Relaxed point defects in La4Y2O6P3Cu3 (Cmc21)

Each is one defect in a periodic cell, named by the atoms that it adds and removes. Nearby atoms may have rearranged, and its site needn't be the most stable one. Unless it was free, the lattice is the bulk crystal's, which may come from another functional.

La in place of one P atom (Cu18La25O36P17Y12, charge +3, atomic moments summing to 0.6 μB), loosely relaxed in r2SCAN:
108
Lattice="5.9707 10.3412 0 5.9707 -10.3412 0 0 0 -14.8835" pbc="T T T"
O 5.971 -5.646 -13.859
O 8.052 -2.358 -13.867
O 9.897 1.07 -13.895
O 6.078 1.338 -13.856
O 3.875 4.563 -13.871
O 8.062 4.582 -13.911
O 5.973 8.141 -13.86
O 3.913 -2.351 -13.85
O 2.096 1.11 -13.83
Y 8.134 2.394 -13.546
Y 3.985 -4.6 -13.39
Y 7.951 -4.599 -13.379
Y 1.984 -1.165 -13.376
La 6.01 -1.208 -13.37
Y 9.968 -1.175 -13.389
Y 3.968 2.363 -13.441
La 5.959 -8.041 -13.33
La 5.968 5.755 -13.305
Cu 6.365 1.417 -11.799
Cu 1.902 1.207 -11.271
Cu 5.945 -5.769 -11.177
Cu 3.993 -2.392 -11.24
Cu 7.972 -2.343 -11.216
Cu 9.872 1.11 -11.222
P 9.918 3.435 -11.157
Cu 7.923 4.545 -11.195
Cu 3.928 4.628 -11.217
Cu 5.973 8.04 -11.185
P 5.987 -3.479 -11.09
P 1.995 -3.45 -11.106
P 9.949 -3.429 -11.1
P 2.002 3.461 -11.07
P 5.967 10.32 -11.102
P 7.89 -0.066 -11.048
P 5.864 3.454 -11.04
La 4.446 0.332 -10.426
La 5.915 -8.089 -8.854
La 7.867 2.251 -8.904
La 3.93 -4.652 -8.848
La 7.95 -4.589 -8.846
La 1.957 -1.193 -8.791
La 9.955 -1.143 -8.839
La 5.982 5.75 -8.843
La 6.089 -1.429 -8.639
La 3.806 2.591 -8.589
O 5.729 1.033 -8.339
O 5.962 -5.77 -8.199
O 9.887 1.154 -8.187
O 7.931 4.542 -8.178
O 5.984 8.054 -8.172
O 8.049 -2.359 -8.059
O 3.97 -2.345 -8.128
O 1.992 1.138 -8.147
O 3.978 4.751 -8.039
O 7.932 2.275 -6.469
O 5.942 -8.188 -6.424
O 3.853 -4.581 -6.406
O 2.071 -1.116 -6.389
O 9.878 -1.087 -6.388
O 6.002 5.657 -6.378
O 8.012 -4.561 -6.343
O 5.999 -1.328 -6.338
O 3.832 2.431 -6.306
Y 9.906 1.148 -5.902
Y 7.934 4.554 -5.895
La 5.954 -5.765 -5.81
Y 3.946 -2.347 -5.84
Y 8.012 -2.336 -5.775
Y 1.934 1.123 -5.84
La 5.924 1.12 -5.815
Y 3.979 4.692 -5.754
La 5.97 8.041 -5.781
Cu 5.955 -8.058 -3.762
Cu 3.956 -4.608 -3.787
Cu 7.95 -4.596 -3.751
Cu 5.96 -1.17 -3.774
Cu 2.006 -1.14 -3.76
Cu 9.943 -1.13 -3.773
Cu 3.951 2.31 -3.798
Cu 7.953 2.294 -3.776
Cu 5.983 5.739 -3.751
P 5.954 -3.453 -3.653
P 9.944 -3.452 -3.67
P 2.004 -3.446 -3.664
P 0.011 0.003 -3.67
P 3.975 -0.004 -3.68
P 7.956 -0.011 -3.687
P 5.965 3.449 -3.685
P 9.927 3.423 -3.719
P 7.947 -6.906 -3.641
La 5.969 -5.731 -1.467
La 3.969 -2.304 -1.473
La 7.976 -2.309 -1.482
La 2.014 1.142 -1.467
La 9.972 1.114 -1.522
La 5.992 1.182 -1.49
La 3.96 4.6 -1.479
La 7.978 4.63 -1.518
La 5.982 8.059 -1.456
O 5.978 -8.054 -0.78
O 3.992 -4.587 -0.752
O 9.955 -1.174 -0.751
O 5.982 -1.126 -0.79
O 4.005 2.296 -0.759
O 8.027 2.325 -0.837
O 5.962 5.749 -0.778
O 7.953 -4.594 -0.746
O 1.997 -1.146 -0.736

La in place of one P atom (Cu18La25O36P17Y12, charge +1, atomic moments summing to 0.6 μB), loosely relaxed in r2SCAN:
108
Lattice="5.9707 10.3412 0 5.9707 -10.3412 0 0 0 -14.8835" pbc="T T T"
O 5.967 -5.634 -13.863
O 8.061 -2.363 -13.873
O 3.911 -2.348 -13.858
O 2.082 1.116 -13.86
O 9.909 1.064 -13.907
O 6.121 1.388 -13.944
O 3.876 4.567 -13.874
O 8.059 4.592 -13.92
O 5.971 8.142 -13.86
Y 8.152 2.398 -13.536
Y 3.98 -4.592 -13.366
Y 7.951 -4.6 -13.36
La 5.993 -1.205 -13.352
Y 9.967 -1.172 -13.372
Y 3.958 2.347 -13.425
La 5.973 -8.046 -13.297
Y 1.993 -1.152 -13.343
La 5.966 5.759 -13.282
Cu 6.299 1.411 -11.893
Cu 1.989 1.161 -11.252
Cu 5.941 -5.762 -11.187
Cu 3.974 -2.37 -11.207
Cu 7.959 -2.326 -11.21
Cu 9.891 1.106 -11.219
P 9.905 3.435 -11.175
Cu 3.921 4.624 -11.211
Cu 7.914 4.554 -11.193
Cu 5.972 8.046 -11.173
P 7.952 -6.888 -11.085
P 5.968 -3.478 -11.103
P 9.936 -3.426 -11.096
P 7.884 -0.037 -11.088
P 5.869 3.454 -11.053
P 7.958 6.882 -11.109
P 5.964 10.33 -11.116
La 4.57 0.339 -10.379
La 5.898 -8.091 -8.87
La 3.917 -4.671 -8.852
La 7.946 -4.592 -8.872
La 9.954 -1.149 -8.856
La 7.88 2.264 -8.92
La 5.964 5.741 -8.862
La 2.014 -1.146 -8.843
La 6.016 -1.437 -8.648
La 3.799 2.505 -8.64
O 5.899 1.112 -8.258
O 5.961 -5.769 -8.196
O 9.887 1.135 -8.182
O 7.913 4.555 -8.165
O 5.994 8.051 -8.189
O 3.935 -2.448 -8.076
O 8.031 -2.355 -8.066
O 1.892 1.176 -8.103
O 3.959 4.697 -8.063
O 5.905 -8.161 -6.392
O 3.855 -4.621 -6.368
O 2.08 -1.102 -6.383
O 9.876 -1.096 -6.389
O 7.975 2.3 -6.434
O 5.979 5.652 -6.382
O 8.013 -4.563 -6.346
O 5.975 -1.333 -6.319
O 3.832 2.399 -6.311
Y 9.904 1.147 -5.904
Y 7.929 4.552 -5.893
La 5.948 -5.768 -5.809
Y 3.933 -2.36 -5.834
Y 8 -2.336 -5.799
Y 1.918 1.131 -5.845
La 5.937 1.123 -5.827
Y 3.968 4.663 -5.793
La 5.981 8.046 -5.819
Cu 5.956 -8.059 -3.762
Cu 3.955 -4.605 -3.783
Cu 7.953 -4.597 -3.755
Cu 5.962 -1.171 -3.778
Cu 2.006 -1.139 -3.763
Cu 9.944 -1.137 -3.779
Cu 3.953 2.309 -3.803
Cu 7.958 2.295 -3.777
Cu 5.976 5.739 -3.762
P 9.943 -3.454 -3.676
P 1.996 -3.444 -3.664
P 0.01 -0.002 -3.674
P 3.979 -0.003 -3.666
P 7.96 -0.014 -3.685
P 9.933 3.428 -3.685
P 5.965 3.45 -3.688
P 7.949 -6.905 -3.641
P 5.956 -3.454 -3.646
La 5.965 -5.73 -1.453
La 3.971 -2.296 -1.463
La 7.974 -2.311 -1.47
La 2.009 1.142 -1.462
La 9.987 1.117 -1.516
La 6.004 1.195 -1.483
La 3.961 4.595 -1.468
La 7.98 4.636 -1.512
La 5.983 8.062 -1.441
O 8.066 2.342 -0.851
O 5.982 -8.044 -0.773
O 5.983 -1.124 -0.789
O 3.994 2.295 -0.767
O 5.958 5.752 -0.775
O 3.992 -4.578 -0.745
O 7.954 -4.597 -0.743
O 9.955 -1.177 -0.75
O 1.997 -1.147 -0.729

La in place of one P atom (Cu18La25O36P17Y12, charge -1, atomic moments summing to 0.6 μB), loosely relaxed in r2SCAN:
108
Lattice="5.9707 10.3412 0 5.9707 -10.3412 0 0 0 -14.8835" pbc="T T T"
O 3.861 -2.419 -13.96
O 6.019 1.312 -13.953
O 5.967 -5.622 -13.882
O 8.042 -2.342 -13.881
O 2.035 1.123 -13.902
O 9.841 1.095 -13.869
O 3.866 4.571 -13.866
O 8.026 4.564 -13.911
O 5.938 8.161 -13.869
Y 3.97 -4.653 -13.438
Y 1.982 -1.133 -13.368
Y 3.961 2.296 -13.356
Y 7.996 2.342 -13.424
La 5.967 -8.038 -13.267
Y 7.942 -4.58 -13.347
La 5.942 -1.127 -13.345
Y 9.931 -1.14 -13.35
La 5.936 5.768 -13.282
Cu 3.829 -2.719 -11.347
Cu 6.215 1.469 -11.345
Cu 5.938 -5.699 -11.18
Cu 7.906 -2.258 -11.154
Cu 2.02 1.137 -11.205
Cu 9.895 1.161 -11.201
P 9.904 3.482 -11.158
Cu 3.904 4.642 -11.197
Cu 7.949 4.613 -11.194
Cu 5.887 8.088 -11.178
P 7.925 -6.862 -11.126
P 5.931 -3.395 -11.085
P 9.872 -3.399 -11.099
P 7.899 0.023 -11.082
P 11.901 0.021 -11.119
P 5.926 3.594 -11.09
P 7.803 6.878 -11.07
La 4.399 -0.266 -10.61
La 5.961 -8.054 -8.87
La 7.99 -4.643 -8.853
La 2.072 -1.101 -8.901
La 3.974 2.21 -8.931
La 3.939 -4.586 -8.84
La 9.978 -1.123 -8.848
La 7.965 2.326 -8.849
La 5.944 5.733 -8.848
La 6.129 -1.27 -8.538
O 5.952 -5.729 -8.179
O 5.975 8.068 -8.17
O 6.117 1.135 -8.077
O 1.875 1.219 -8.097
O 9.936 1.162 -8.146
O 3.965 4.558 -8.146
O 7.936 4.615 -8.129
O 4.051 -2.397 -8.038
O 8.094 -2.381 -8.027
O 5.932 -8.123 -6.361
O 8.058 -4.601 -6.351
O 2.098 -1.095 -6.386
O 9.898 -1.073 -6.358
O 3.897 2.323 -6.39
O 8.081 2.383 -6.353
O 5.951 5.642 -6.384
O 3.873 -4.583 -6.34
O 6.047 -1.327 -6.234
Y 1.984 1.156 -5.897
Y 9.951 1.17 -5.871
Y 3.982 4.556 -5.897
Y 7.947 4.6 -5.868
La 5.958 -5.753 -5.806
Y 8.058 -2.356 -5.779
Y 3.961 -2.321 -5.829
La 5.974 1.172 -5.778
La 5.994 8.06 -5.825
Cu 5.972 -8.055 -3.762
Cu 3.964 -4.592 -3.773
Cu 7.98 -4.606 -3.76
Cu 5.984 -1.171 -3.78
Cu 2.004 -1.13 -3.762
Cu 9.954 -1.129 -3.757
Cu 3.962 2.303 -3.761
Cu 7.977 2.314 -3.773
Cu 5.961 5.742 -3.771
P 1.991 -3.446 -3.668
P 0.011 0.009 -3.657
P 3.984 -0.009 -3.653
P 1.999 3.433 -3.654
P 5.965 3.46 -3.669
P 3.98 6.892 -3.659
P 5.979 -3.458 -3.63
P 7.979 -0.001 -3.64
P 9.953 3.441 -3.643
La 5.977 -5.738 -1.464
La 3.956 -2.313 -1.472
La 7.968 -2.299 -1.451
La 9.945 1.146 -1.461
La 5.974 1.183 -1.466
La 7.956 4.603 -1.491
La 1.995 1.151 -1.449
La 3.954 4.594 -1.439
La 5.961 8.071 -1.44
O 5.956 -8.037 -0.758
O 3.978 -4.639 -0.791
O 1.978 -1.143 -0.755
O 5.96 -1.138 -0.78
O 3.972 2.306 -0.751
O 7.993 2.326 -0.783
O 5.952 5.759 -0.776
O 7.957 -4.589 -0.734
O 9.944 -1.145 -0.733

La in place of one P atom (Cu18La25O36P17Y12, charge -3, atomic moments summing to 0.5 μB), loosely relaxed in r2SCAN:
108
Lattice="5.9707 10.3412 0 5.9707 -10.3412 0 0 0 -14.8835" pbc="T T T"
O 3.817 -2.494 -14.022
O 6.059 1.39 -14.017
O 5.973 -5.63 -13.89
O 8.085 -2.368 -13.887
O 9.853 1.092 -13.88
O 1.979 1.155 -13.917
O 3.876 4.579 -13.859
O 8.026 4.56 -13.906
O 5.937 8.147 -13.861
Y 3.975 -4.66 -13.435
Y 2.035 -1.122 -13.377
Y 3.979 2.241 -13.366
Y 8.006 2.336 -13.428
La 5.966 -8.037 -13.269
Y 7.946 -4.58 -13.342
La 5.889 -1.107 -13.325
Y 9.934 -1.145 -13.345
La 5.942 5.765 -13.268
Cu 3.83 -2.71 -11.326
Cu 6.23 1.478 -11.32
Cu 5.942 -5.705 -11.169
Cu 7.887 -2.248 -11.172
Cu 2.011 1.151 -11.194
Cu 9.903 1.161 -11.193
P 9.909 3.479 -11.154
Cu 3.905 4.64 -11.196
Cu 7.948 4.605 -11.176
Cu 5.899 8.087 -11.177
P 7.924 -6.861 -11.114
P 5.926 -3.413 -11.092
P 9.87 -3.393 -11.092
P 7.912 0.034 -11.099
P 11.905 0.02 -11.11
P 5.929 3.593 -11.053
P 7.813 6.866 -11.042
La 4.432 -0.268 -10.762
La 5.973 -8.064 -8.874
La 7.976 -4.621 -8.861
La 2.106 -1.112 -8.906
La 9.956 -1.128 -8.852
La 3.999 2.198 -8.929
La 7.963 2.324 -8.854
La 3.94 -4.582 -8.847
La 5.944 5.734 -8.848
La 6.037 -1.214 -8.618
O 5.953 -5.742 -8.17
O 5.951 8.059 -8.161
O 1.89 1.208 -8.098
O 9.947 1.167 -8.138
O 3.96 4.59 -8.132
O 7.945 4.608 -8.108
O 4.017 -2.428 -7.984
O 8.059 -2.36 -8.044
O 6.115 1.199 -8.016
O 5.944 -8.131 -6.36
O 8.044 -4.585 -6.351
O 2.088 -1.095 -6.372
O 9.882 -1.071 -6.36
O 3.886 2.34 -6.371
O 5.959 5.636 -6.37
O 3.882 -4.602 -6.314
O 6.024 -1.311 -6.251
O 8.102 2.384 -6.331
Y 1.992 1.151 -5.901
Y 9.956 1.169 -5.872
Y 3.975 4.571 -5.9
Y 7.954 4.595 -5.862
La 5.959 -5.756 -5.808
Y 3.965 -2.32 -5.816
Y 8.023 -2.335 -5.814
La 5.973 1.169 -5.767
La 5.986 8.059 -5.832
Cu 5.978 -8.06 -3.757
Cu 3.965 -4.593 -3.766
Cu 7.979 -4.6 -3.765
Cu 5.982 -1.171 -3.769
Cu 2 -1.134 -3.76
Cu 9.95 -1.135 -3.764
Cu 3.961 2.307 -3.76
Cu 7.977 2.31 -3.762
Cu 5.96 5.741 -3.772
P 1.99 -3.448 -3.665
P 9.948 -3.449 -3.668
P 0.008 0.005 -3.663
P 1.999 3.437 -3.655
P 5.966 3.461 -3.66
P 3.986 -6.905 -3.646
P 5.979 -3.456 -3.635
P 3.979 -0.009 -3.646
P 7.978 -0.006 -3.639
La 5.977 -5.742 -1.464
La 3.96 -2.296 -1.46
La 9.95 1.146 -1.463
La 5.959 1.17 -1.454
La 7.962 4.598 -1.486
La 7.979 -2.306 -1.433
La 2.008 1.143 -1.437
La 3.957 4.6 -1.427
La 5.958 8.065 -1.43
O 5.95 -8.034 -0.773
O 3.983 -4.67 -0.804
O 1.939 -1.153 -0.768
O 6.007 -1.172 -0.788
O 3.959 2.341 -0.766
O 8.023 2.332 -0.8
O 5.96 5.754 -0.771
O 7.953 -4.601 -0.735
O 9.954 -1.139 -0.734

La in place of one Cu atom (Cu17La25O36P18Y12, charge +2), loosely relaxed in r2SCAN:
108
Lattice="5.9707 10.3412 0 5.9707 -10.3412 0 0 0 -14.8835" pbc="T T T"
O 3.861 -2.341 -13.897
O 8.081 -2.346 -13.895
O 2.072 1.078 -13.874
O 9.872 1.076 -13.877
O 5.974 1.237 -13.873
O 3.921 4.543 -13.897
O 8.023 4.544 -13.901
O 5.972 8.138 -13.874
O 5.964 -5.517 -13.586
Y 3.821 -4.519 -13.469
Y 8.118 -4.526 -13.457
Y 1.978 -1.158 -13.37
Y 9.966 -1.162 -13.37
Y 4.004 2.279 -13.357
Y 7.942 2.279 -13.359
La 5.972 -8.192 -13.3
La 5.971 -1.124 -13.292
La 5.971 5.734 -13.292
La 5.955 -5.639 -11.219
Cu 3.906 -2.274 -11.194
Cu 8.041 -2.28 -11.192
Cu 2.022 1.021 -11.2
Cu 9.925 1.004 -11.197
Cu 5.977 1.151 -11.185
Cu 4.028 4.594 -11.199
Cu 7.932 4.596 -11.198
Cu 5.976 8.02 -11.179
P 2.003 -3.46 -11.108
P 3.993 0 -11.104
P 7.952 -0.01 -11.102
P 9.72 3.239 -11.119
P 2.214 3.265 -11.126
P 5.975 3.421 -11.119
P 3.976 6.881 -11.11
P 5.974 10.298 -11.123
P 5.974 -3.058 -10.942
La 9.939 -1.15 -8.854
La 2.008 -1.146 -8.857
La 3.981 2.295 -8.852
La 5.972 5.715 -8.866
La 5.972 -8.167 -8.824
La 3.883 -4.526 -8.781
La 8.066 -4.528 -8.786
La 5.973 -1.115 -8.789
La 7.964 2.294 -8.844
O 5.973 -5.748 -8.447
O 5.972 1.18 -8.153
O 5.974 8.032 -8.198
O 3.968 -2.282 -8.104
O 7.977 -2.283 -8.103
O 1.991 1.135 -8.139
O 9.954 1.13 -8.135
O 3.991 4.596 -8.135
O 7.954 4.597 -8.134
O 5.973 -8.123 -6.422
O 3.911 -4.556 -6.408
O 8.034 -4.56 -6.408
O 2.079 -1.091 -6.382
O 9.868 -1.094 -6.381
O 3.882 2.352 -6.38
O 8.064 2.352 -6.376
O 5.973 5.624 -6.397
O 5.973 -1.245 -6.349
Y 1.996 1.145 -5.866
Y 9.949 1.144 -5.863
Y 3.994 4.59 -5.863
Y 7.95 4.59 -5.862
La 5.971 -5.753 -5.847
Y 3.975 -2.278 -5.842
Y 7.969 -2.281 -5.844
La 5.972 1.163 -5.782
La 5.973 8.035 -5.821
Cu 5.97 -8.046 -3.759
Cu 3.973 -4.589 -3.779
Cu 7.968 -4.591 -3.779
Cu 5.971 -1.158 -3.773
Cu 1.995 -1.137 -3.779
Cu 9.946 -1.138 -3.778
Cu 3.959 2.312 -3.777
Cu 7.982 2.31 -3.779
Cu 5.97 5.739 -3.765
P 5.973 -10.325 -3.677
P 3.988 -6.893 -3.676
P 7.958 -6.893 -3.675
P 2.002 -3.453 -3.68
P 9.943 -3.455 -3.68
P 5.974 -3.448 -3.68
P 3.973 -0.001 -3.665
P 7.973 -0.002 -3.663
P 5.973 3.453 -3.673
La 5.97 -5.721 -1.487
La 3.965 -2.282 -1.499
La 7.974 -2.283 -1.492
La 2.008 1.143 -1.469
La 9.932 1.141 -1.472
La 5.972 1.16 -1.462
La 3.984 4.572 -1.493
La 7.952 4.571 -1.497
La 5.972 8.061 -1.467
O 3.988 -4.609 -0.76
O 7.949 -4.614 -0.753
O 5.97 -1.155 -0.776
O 1.987 -1.145 -0.754
O 9.956 -1.148 -0.754
O 5.97 5.742 -0.784
O 5.972 -7.994 -0.73
O 3.981 2.287 -0.74
O 7.963 2.288 -0.742

La in place of one Cu atom (Cu17La25O36P18Y12, charge +3, atomic moments summing to 0.7 μB), loosely relaxed in r2SCAN:
108
Lattice="5.9707 10.3412 0 5.9707 -10.3412 0 0 0 -14.8835" pbc="T T T"
O 3.867 -2.334 -13.901
O 8.081 -2.347 -13.895
O 2.073 1.074 -13.875
O 9.873 1.07 -13.881
O 5.969 1.247 -13.878
O 3.909 4.547 -13.889
O 8.032 4.545 -13.899
O 5.975 8.129 -13.881
O 5.948 -5.523 -13.531
Y 3.843 -4.517 -13.494
Y 8.083 -4.535 -13.454
Y 1.977 -1.164 -13.391
Y 9.972 -1.169 -13.397
Y 3.993 2.285 -13.378
Y 7.945 2.277 -13.384
La 5.973 -8.177 -13.317
La 5.976 -1.115 -13.33
La 5.972 5.729 -13.312
Cu 3.932 -2.293 -11.195
Cu 8.062 -2.266 -11.199
Cu 2.031 1.004 -11.206
Cu 9.934 0.966 -11.204
Cu 5.978 1.15 -11.177
Cu 4.007 4.591 -11.197
Cu 7.982 4.591 -11.202
Cu 5.987 8.011 -11.178
La 5.916 -5.603 -11.14
P 2.008 -3.456 -11.112
P 4.001 0.001 -11.09
P 7.945 0.005 -11.096
P 9.717 3.184 -11.133
P 2.187 3.257 -11.137
P 5.978 3.431 -11.108
P 3.989 6.887 -11.105
P 5.985 10.285 -11.12
P 6.006 -3.016 -10.994
La 5.973 -8.194 -8.808
La 8.064 -4.515 -8.762
La 1.996 -1.141 -8.837
La 5.976 -1.12 -8.763
La 9.951 -1.15 -8.837
La 3.987 2.302 -8.829
La 7.954 2.293 -8.815
La 5.971 5.706 -8.846
La 3.875 -4.509 -8.729
O 5.96 -5.744 -8.479
O 5.969 1.171 -8.154
O 5.977 8.021 -8.194
O 3.966 -2.272 -8.097
O 7.981 -2.276 -8.1
O 2.002 1.137 -8.137
O 9.946 1.131 -8.132
O 3.983 4.601 -8.137
O 7.959 4.6 -8.129
O 5.974 -8.116 -6.425
O 8.036 -4.558 -6.406
O 3.9 -4.55 -6.395
O 2.079 -1.089 -6.379
O 9.869 -1.095 -6.379
O 3.882 2.353 -6.382
O 8.062 2.351 -6.374
O 5.97 5.626 -6.395
O 5.974 -1.241 -6.345
Y 1.994 1.148 -5.858
Y 9.95 1.143 -5.856
Y 3.997 4.588 -5.854
La 5.972 -5.75 -5.843
Y 3.976 -2.267 -5.825
Y 7.968 -2.276 -5.832
La 5.971 1.164 -5.777
Y 7.94 4.587 -5.845
La 5.973 8.041 -5.812
Cu 5.969 -8.046 -3.763
Cu 3.972 -4.589 -3.787
Cu 7.967 -4.591 -3.785
Cu 5.972 -1.156 -3.772
Cu 1.993 -1.135 -3.778
Cu 9.946 -1.139 -3.777
Cu 3.958 2.312 -3.776
Cu 7.98 2.309 -3.779
Cu 5.968 5.74 -3.763
P 5.972 -10.323 -3.679
P 3.985 -6.895 -3.683
P 7.958 -6.894 -3.682
P 2.001 -3.453 -3.681
P 9.941 -3.456 -3.68
P 5.973 -3.446 -3.687
P 3.971 0.001 -3.667
P 7.975 -0.002 -3.665
P 5.971 3.456 -3.674
La 5.968 -5.725 -1.516
La 3.969 -2.28 -1.51
La 7.972 -2.292 -1.499
La 2.002 1.141 -1.474
La 9.935 1.136 -1.473
La 5.971 1.169 -1.477
La 3.975 4.575 -1.491
La 7.954 4.574 -1.504
La 5.973 8.057 -1.478
O 3.998 -4.61 -0.771
O 9.956 -1.157 -0.765
O 1.988 -1.148 -0.763
O 5.974 -1.146 -0.793
O 7.966 2.289 -0.752
O 5.968 5.736 -0.789
O 5.971 -7.987 -0.741
O 7.929 -4.624 -0.746
O 3.974 2.29 -0.746

La in place of one Cu atom (Cu17La25O36P18Y12, charge +1, atomic moments summing to 0.6 μB), loosely relaxed in r2SCAN:
108
Lattice="5.9707 10.3412 0 5.9707 -10.3412 0 0 0 -14.8835" pbc="T T T"
O 3.864 -2.36 -13.883
O 8.08 -2.364 -13.882
O 2.066 1.075 -13.881
O 9.878 1.075 -13.884
O 5.974 1.233 -13.876
O 3.934 4.533 -13.912
O 8.016 4.533 -13.912
O 5.971 8.139 -13.875
O 5.969 -5.527 -13.639
Y 3.847 -4.566 -13.446
Y 8.097 -4.573 -13.44
Y 1.98 -1.16 -13.371
Y 9.963 -1.161 -13.372
Y 3.997 2.274 -13.356
Y 7.949 2.273 -13.358
La 5.973 -8.135 -13.29
La 5.972 -1.13 -13.291
La 5.975 5.731 -13.299
Cu 3.885 -2.268 -11.206
Cu 8.062 -2.273 -11.204
Cu 2.013 1.029 -11.197
Cu 9.933 1.018 -11.194
Cu 5.976 1.143 -11.187
P 2.219 3.269 -11.151
Cu 4.034 4.591 -11.193
Cu 7.922 4.592 -11.192
Cu 5.976 8.021 -11.185
La 5.959 -5.531 -11.147
P 3.981 0.007 -11.108
P 7.964 0 -11.105
P 9.72 3.251 -11.138
P 5.975 3.414 -11.124
P 3.984 6.879 -11.096
P 7.965 6.879 -11.098
P 5.973 10.299 -11.128
P 5.974 -2.956 -10.933
La 2.004 -1.148 -8.858
La 9.943 -1.147 -8.86
La 3.982 2.296 -8.857
La 7.964 2.295 -8.853
La 5.976 5.713 -8.865
La 5.969 -8.149 -8.838
La 3.881 -4.534 -8.805
La 8.063 -4.534 -8.817
La 5.97 -1.113 -8.774
O 5.969 -5.748 -8.396
O 5.973 8.035 -8.192
O 3.968 -2.272 -8.104
O 7.972 -2.269 -8.104
O 1.988 1.136 -8.143
O 9.956 1.134 -8.138
O 5.973 1.186 -8.147
O 4 4.576 -8.134
O 7.946 4.577 -8.132
O 5.973 -8.132 -6.425
O 3.901 -4.552 -6.403
O 8.044 -4.554 -6.407
O 2.075 -1.09 -6.38
O 9.87 -1.095 -6.382
O 3.88 2.346 -6.375
O 8.065 2.347 -6.373
O 5.971 5.629 -6.395
O 5.971 -1.242 -6.334
La 5.972 -5.75 -5.868
Y 1.994 1.149 -5.872
Y 9.95 1.146 -5.87
Y 3.99 4.585 -5.868
Y 7.952 4.587 -5.866
Y 3.971 -2.283 -5.847
Y 7.97 -2.286 -5.848
La 5.97 1.169 -5.777
La 5.974 8.037 -5.815
Cu 5.97 -8.046 -3.763
Cu 3.974 -4.593 -3.779
Cu 7.967 -4.594 -3.779
Cu 5.971 -1.162 -3.776
Cu 1.996 -1.138 -3.777
Cu 9.944 -1.139 -3.775
Cu 3.957 2.308 -3.777
Cu 7.984 2.308 -3.779
Cu 5.97 5.737 -3.768
P 5.973 -10.327 -3.678
P 3.989 -6.895 -3.673
P 7.957 -6.896 -3.675
P 2.001 -3.454 -3.678
P 5.973 -3.452 -3.682
P 9.943 -3.456 -3.677
P 3.974 -0.004 -3.657
P 7.972 -0.004 -3.658
P 5.973 3.451 -3.677
La 5.972 -5.721 -1.472
La 3.968 -2.298 -1.483
La 7.969 -2.295 -1.48
La 2.004 1.143 -1.464
La 9.935 1.14 -1.465
La 5.972 1.163 -1.462
La 3.986 4.562 -1.493
La 7.952 4.569 -1.495
La 5.974 8.062 -1.464
O 3.987 -4.617 -0.767
O 7.959 -4.619 -0.763
O 1.991 -1.15 -0.753
O 5.969 -1.156 -0.773
O 9.953 -1.155 -0.754
O 5.97 5.747 -0.79
O 5.971 -8.001 -0.737
O 3.979 2.277 -0.745
O 7.964 2.282 -0.748

Y in place of one O atom (Cu18La24O35P18Y13, charge +1, atomic moments summing to 1.5 μB), loosely relaxed in r2SCAN:
108
Lattice="5.9707 10.3412 0 5.9707 -10.3412 0 0 0 -14.8835" pbc="T T T"
Y 5.969 -3.54 -14.445
O 2.123 1.062 -13.856
O 9.817 1.062 -13.855
O 5.97 1.333 -13.882
O 4.007 4.488 -13.907
O 7.93 4.484 -13.91
O 3.914 -2.379 -13.812
O 8.031 -2.377 -13.809
O 5.97 8.142 -13.839
La 5.972 -8.204 -13.251
Y 2.004 -1.176 -13.349
Y 9.941 -1.175 -13.347
Y 3.977 2.3 -13.346
Y 7.965 2.298 -13.346
La 5.971 5.736 -13.267
Y 3.613 -4.628 -13.119
Y 8.326 -4.624 -13.113
La 5.975 -0.896 -13.115
Cu 5.971 -5.66 -11.863
P 5.972 -3.431 -11.165
Cu 3.967 -2.28 -11.21
Cu 7.982 -2.279 -11.204
Cu 2.007 1.158 -11.19
Cu 9.939 1.159 -11.189
Cu 5.975 8.066 -11.187
P 3.99 -6.868 -11.138
P 7.95 -6.865 -11.137
P 3.962 0.033 -11.064
P 7.979 0.034 -11.059
Cu 4.007 4.559 -11.064
Cu 7.939 4.559 -11.064
P 4.002 6.91 -11.085
P 7.942 6.909 -11.085
P 5.97 10.336 -11.098
Cu 5.973 1.192 -11.039
P 5.971 3.443 -11.05
La 5.973 -8.03 -8.917
La 3.997 -4.595 -8.915
La 7.949 -4.595 -8.913
La 5.973 -1.175 -8.86
La 2.008 -1.142 -8.864
La 9.937 -1.139 -8.863
La 3.952 2.301 -8.846
La 7.993 2.301 -8.845
La 5.973 5.738 -8.839
O 5.971 -5.739 -8.22
O 3.982 -2.308 -8.171
O 7.961 -2.308 -8.169
O 1.971 1.147 -8.165
O 5.972 1.138 -8.184
O 9.974 1.15 -8.163
O 3.967 4.607 -8.172
O 7.978 4.606 -8.171
O 5.971 8.05 -8.182
O 5.973 -8.147 -6.403
O 3.899 -4.553 -6.406
O 8.046 -4.553 -6.404
O 5.972 -1.271 -6.401
O 2.093 -1.104 -6.403
O 9.851 -1.103 -6.402
O 3.892 2.345 -6.406
O 8.052 2.345 -6.404
O 5.972 5.612 -6.405
Y 3.984 -2.313 -5.907
Y 7.958 -2.312 -5.906
Y 1.985 1.143 -5.906
Y 9.958 1.144 -5.904
Y 3.974 4.591 -5.903
Y 7.969 4.593 -5.902
La 5.971 -5.749 -5.848
La 5.971 1.138 -5.82
La 5.971 8.031 -5.818
Cu 5.97 -8.092 -3.841
Cu 3.961 -4.604 -3.795
Cu 7.977 -4.604 -3.797
Cu 2.002 -1.153 -3.795
Cu 5.969 -1.178 -3.751
Cu 9.937 -1.153 -3.795
Cu 3.978 2.29 -3.757
Cu 7.961 2.29 -3.759
P 5.972 -3.46 -3.663
P 3.981 -0.018 -3.659
P 7.962 -0.018 -3.659
P 2.013 3.413 -3.697
P 9.931 3.412 -3.701
Cu 5.969 5.71 -3.74
P 3.983 6.865 -3.675
P 7.961 6.865 -3.673
P 5.973 10.323 -3.68
P 5.972 3.434 -3.63
La 5.967 -5.886 -1.68
La 3.893 -2.287 -1.535
La 8.048 -2.285 -1.533
La 2.009 1.125 -1.443
La 5.966 1.134 -1.449
La 9.929 1.125 -1.444
La 3.941 4.585 -1.441
La 7.992 4.583 -1.444
La 5.97 8.044 -1.434
O 7.967 2.275 -0.751
O 5.97 5.724 -0.779
O 5.971 -8.067 -0.726
O 1.97 -1.158 -0.723
O 9.971 -1.157 -0.722
O 3.976 2.28 -0.749
O 4.185 -4.658 -0.552
O 7.75 -4.65 -0.554
O 5.977 -1.342 -0.647
